Relaxed structures: R-3m SrZrN2(10-14) on Fm-3m SrF2(110)

3 cells of SrZrN2(10-14) on 3 of SrF2(110), with [20-2-1] along [1-1-2]; the film is strained by −0.1% and −1.1% in the plane and +0.5% along its normal. The learned potential PET-MAD placed the film on the substrate, for up to three pairs of terminations. DFT then relaxed up to 6 Å on each side of the interface, with the rest of the substrate held and the rest of the film rigid, and the same atoms of each slab alone.

The interface (54 F, 60 N, 57 Sr and 30 Zr atoms), relaxed in r2SCAN+rVV10:
201
Lattice="4.0827 5.7739 0 -8.1655 5.7739 0 0 0 56" pbc="T T F"
F -6.123 4.419 7.385
F -2.04 4.419 7.385
F 2.042 4.419 7.385
F -6.123 7.128 7.393
F -2.04 7.128 7.393
F 2.042 7.128 7.393
Sr 0 0 7.521
Sr -4.083 5.774 7.521
Sr 0 5.774 7.521
Sr -2.042 2.887 9.345
Sr 2.04 2.887 9.345
Sr -2.042 8.661 9.345
F 0.001 1.447 9.433
F -4.082 4.326 9.431
F 0.001 4.326 9.431
F -4.082 7.221 9.433
F 0.001 7.221 9.433
F -4.082 10.1 9.431
F -2.041 1.446 11.435
F -2.041 4.326 11.434
F 2.042 4.326 11.434
F -6.124 7.22 11.435
F -2.041 7.22 11.435
F -2.041 10.1 11.434
Sr -0.001 0 11.469
Sr -4.083 5.774 11.469
Sr -0.001 5.774 11.469
F 0 1.444 13.491
Sr -2.041 2.887 13.491
Sr 2.041 2.887 13.491
F -4.083 4.33 13.491
F 0 4.33 13.491
F -4.083 7.217 13.491
F 0 7.217 13.491
Sr -2.041 8.661 13.491
F -4.083 10.104 13.491
Sr 0 0 15.532
F -2.041 1.444 15.532
F -6.124 4.33 15.532
F -2.041 4.33 15.532
F 2.041 4.33 15.532
Sr -4.083 5.774 15.532
Sr 0 5.774 15.532
F -6.124 7.217 15.532
F -2.041 7.217 15.532
F 0 1.444 17.573
Sr -2.041 2.887 17.573
Sr 2.041 2.887 17.573
F -4.083 4.33 17.573
F 0 4.33 17.573
F -4.083 7.217 17.573
F 0 7.217 17.573
Sr -2.041 8.661 17.573
F -4.083 10.104 17.573
Sr 0.008 0.02 19.579
F -6.105 4.341 19.601
F -2.082 4.303 19.645
F 2.052 4.329 19.615
Sr -0.016 5.747 19.588
Sr -4.076 5.783 19.61
F -6.102 7.232 19.639
F -2.038 7.225 19.61
F 2.027 7.203 19.605
F -0.013 1.524 21.605
F -0.02 4.202 21.571
F -0.016 7.136 21.6
F -3.994 7.279 21.639
F -4.052 10.176 21.581
Sr -2.15 2.818 21.699
F -4.145 4.395 21.705
Sr -6.042 8.689 21.692
Sr -2.009 8.706 21.693
Sr 0.042 0.176 23.525
F -2.188 4.303 23.629
Sr -0.069 5.456 23.553
F -6.009 7.076 23.603
F 2.19 4.428 23.686
Sr -3.898 5.964 23.663
F -1.725 7.205 23.673
F 1.867 7.029 23.793
F -2.48 9.918 23.838
Sr -0.759 7.755 25.986
Sr -3.478 9.516 26.069
Sr 1.981 5.763 26.2
N -3.394 6.858 26.246
N -0.556 4.998 26.26
N 0.36 0.61 26.458
N 2.103 3.038 26.503
Zr -0.063 2.844 26.631
N -5.025 4.436 26.628
Zr -2.786 4.725 26.63
Zr -5.585 6.723 26.601
N -2.344 2.561 26.694
N -0.139 2.744 28.706
N -2.846 4.705 28.698
N -5.621 6.591 28.692
Zr -2.429 2.414 28.828
Zr -5.161 4.332 28.8
Sr -0.311 5.417 28.815
Sr -3.049 7.322 28.788
Zr 0.293 0.474 28.874
Sr 2.399 3.455 28.873
N 2.188 6.031 28.996
N -0.559 7.958 29.006
N -3.273 9.893 28.993
N 0.284 0.471 31.122
N -2.438 2.396 31.122
N -5.16 4.32 31.122
Sr 0.08 3.079 31.284
Sr -2.642 5.003 31.284
Zr 2.123 5.964 31.285
Sr -5.364 6.928 31.284
Zr -0.599 7.889 31.285
Zr -3.321 9.813 31.285
N 2.597 3.759 31.447
N -0.125 5.683 31.447
N -2.846 7.608 31.447
N 2.08 5.898 33.571
N -0.642 7.822 33.571
N -3.364 9.747 33.571
Sr 0.515 0.807 33.733
Sr -2.207 2.732 33.733
Zr 2.558 3.692 33.734
Sr -4.929 4.656 33.733
Zr -0.164 5.617 33.734
Zr -2.886 7.542 33.734
N 0.31 3.412 33.896
N -2.411 5.336 33.896
N -5.133 7.261 33.896
N 2.515 3.626 36.019
N -0.207 5.551 36.019
N -2.929 7.475 36.019
Zr 0.271 3.345 36.182
Zr -2.45 5.27 36.182
Sr 2.311 6.234 36.182
Zr -5.172 7.195 36.182
Sr -0.411 8.159 36.182
Sr -3.133 10.083 36.182
N 0.745 1.14 36.345
N -1.976 3.065 36.345
N -4.698 4.989 36.345
N 0.228 3.279 38.468
N -2.494 5.204 38.468
N -5.216 7.128 38.468
Zr 0.706 1.074 38.631
Zr -2.015 2.998 38.631
Sr 2.746 3.962 38.63
Zr -4.737 4.923 38.631
Sr 0.024 5.887 38.63
Sr -2.698 7.811 38.63
N 2.541 6.567 38.793
N -0.18 8.491 38.793
N -2.902 10.416 38.793
N 0.663 1.007 40.917
N -2.059 2.932 40.917
N -4.781 4.857 40.917
Sr 0.459 3.615 41.079
Sr -2.263 5.54 41.079
Zr 2.502 6.5 41.08
Sr -4.985 7.464 41.079
Zr -0.219 8.425 41.08
Zr -2.941 10.35 41.08
N 2.976 4.295 41.242
N 0.255 6.22 41.242
N -2.467 8.144 41.242
N 2.459 6.434 43.365
N -0.263 8.359 43.365
N -2.985 10.283 43.365
Sr 0.894 1.343 43.527
Sr -1.828 3.268 43.527
Zr 2.937 4.229 43.528
Sr -4.55 5.193 43.527
Zr 0.216 6.153 43.528
Zr -2.506 8.078 43.528
N 0.69 3.948 43.69
N -2.032 5.873 43.69
N -4.754 7.797 43.69
N 2.889 4.166 45.822
N 0.168 6.091 45.822
N -2.554 8.016 45.822
Sr 2.668 6.737 45.948
Sr -0.054 8.661 45.948
Sr -2.776 10.586 45.948
Zr 0.683 3.937 45.986
Zr -2.038 5.862 45.986
Zr -4.76 7.787 45.986
N 1.119 1.661 46.109
N -1.603 3.586 46.109
N -4.325 5.51 46.109
Zr 1.051 1.565 48.195
Zr -1.671 3.489 48.195
N 0.595 3.812 48.187
Zr -4.392 5.414 48.195
N -2.127 5.736 48.187
N -4.849 7.661 48.187
N -1.149 1.344 48.402
N -3.87 3.268 48.402
N -6.592 5.193 48.402
Sr 3.097 4.456 48.63
Sr 0.375 6.381 48.63
Sr -2.347 8.306 48.63

The strained slab of R-3m SrZrN2(10-14) alone (60 N, 30 Sr and 30 Zr atoms), relaxed in r2SCAN+rVV10:
120
Lattice="4.0827 5.7739 0 -8.1655 5.7739 0 0 0 35.84" pbc="T T F"
Sr 1.969 5.755 6.685
Sr -0.752 7.681 6.686
Sr -3.475 9.604 6.685
N 2.118 3.08 6.911
N -0.603 5.004 6.911
N -3.325 6.929 6.911
N 0.376 0.615 7.134
N -2.346 2.54 7.134
Zr -0.074 2.864 7.124
N -5.068 4.465 7.134
Zr -2.796 4.79 7.124
Zr -5.518 6.713 7.124
N -0.144 2.767 9.206
N -2.865 4.692 9.206
N -5.587 6.616 9.206
Zr 0.294 0.499 9.333
Zr -2.427 2.424 9.333
Zr -5.149 4.348 9.333
Sr 2.399 3.476 9.363
Sr -0.323 5.401 9.363
Sr -3.045 7.326 9.363
N 2.174 6.045 9.501
N -0.548 7.97 9.5
N -3.27 9.895 9.501
N 0.287 0.484 11.636
N -2.435 2.409 11.636
N -5.157 4.333 11.636
Sr 0.082 3.092 11.798
Sr -2.639 5.017 11.798
Zr 2.126 5.977 11.799
Sr -5.361 6.941 11.798
Zr -0.596 7.902 11.799
Zr -3.318 9.826 11.799
N 2.6 3.772 11.961
N -0.122 5.697 11.961
N -2.844 7.621 11.961
N 2.082 5.911 14.085
N -0.639 7.836 14.085
N -3.361 9.76 14.085
Sr 0.517 0.82 14.247
Sr -2.204 2.745 14.247
Zr 2.561 3.706 14.248
Sr -4.926 4.67 14.247
Zr -0.161 5.63 14.248
Zr -2.883 7.555 14.248
N 0.313 3.425 14.41
N -2.409 5.35 14.41
N -5.13 7.274 14.41
N 2.518 3.639 16.534
N -0.204 5.564 16.534
N -2.926 7.489 16.534
Zr 0.274 3.359 16.696
Zr -2.448 5.283 16.696
Sr 2.313 6.247 16.696
Zr -5.17 7.208 16.696
Sr -0.408 8.172 16.696
Sr -3.13 10.096 16.696
N 0.748 1.153 16.859
N -1.974 3.078 16.859
N -4.695 5.003 16.859
N 0.231 3.292 18.982
N -2.491 5.217 18.982
N -5.213 7.142 18.982
Zr 0.709 1.087 19.145
Zr -2.013 3.012 19.145
Sr 2.748 3.975 19.144
Zr -4.734 4.936 19.145
Sr 0.027 5.9 19.144
Sr -2.695 7.825 19.144
N 2.544 6.58 19.307
N -0.178 8.505 19.307
N -2.899 10.429 19.307
N 0.666 1.021 21.431
N -2.056 2.945 21.431
N -4.778 4.87 21.431
Sr 0.462 3.628 21.593
Sr -2.26 5.553 21.593
Zr 2.505 6.514 21.594
Sr -4.982 7.478 21.593
Zr -0.217 8.438 21.594
Zr -2.939 10.363 21.594
N 2.979 4.308 21.756
N 0.257 6.233 21.756
N -2.464 8.158 21.756
N 2.462 6.447 23.879
N -0.26 8.372 23.879
N -2.982 10.297 23.879
Sr 0.897 1.357 24.042
Sr -1.825 3.281 24.042
Zr 2.94 4.242 24.042
Sr -4.547 5.206 24.042
Zr 0.218 6.167 24.042
Zr -2.503 8.091 24.042
N 0.693 3.961 24.204
N -2.029 5.886 24.204
N -4.751 7.811 24.204
N 2.892 4.18 26.336
N 0.171 6.104 26.336
N -2.551 8.029 26.336
Zr 0.686 3.95 26.5
Zr -2.036 5.875 26.5
Sr 2.67 6.75 26.462
Zr -4.757 7.8 26.5
Sr -0.051 8.675 26.462
Sr -2.773 10.599 26.462
N 1.121 1.674 26.623
N -1.6 3.599 26.623
N -4.322 5.524 26.623
Zr 1.054 1.578 28.709
Zr -1.668 3.503 28.709
N 0.598 3.825 28.701
Zr -4.39 5.427 28.709
N -2.124 5.749 28.701
N -4.846 7.674 28.701
N -1.146 1.357 28.916
N -3.868 3.281 28.916
N -6.589 5.206 28.916
Sr 3.1 4.469 29.144
Sr 0.378 6.394 29.144
Sr -2.344 8.319 29.144
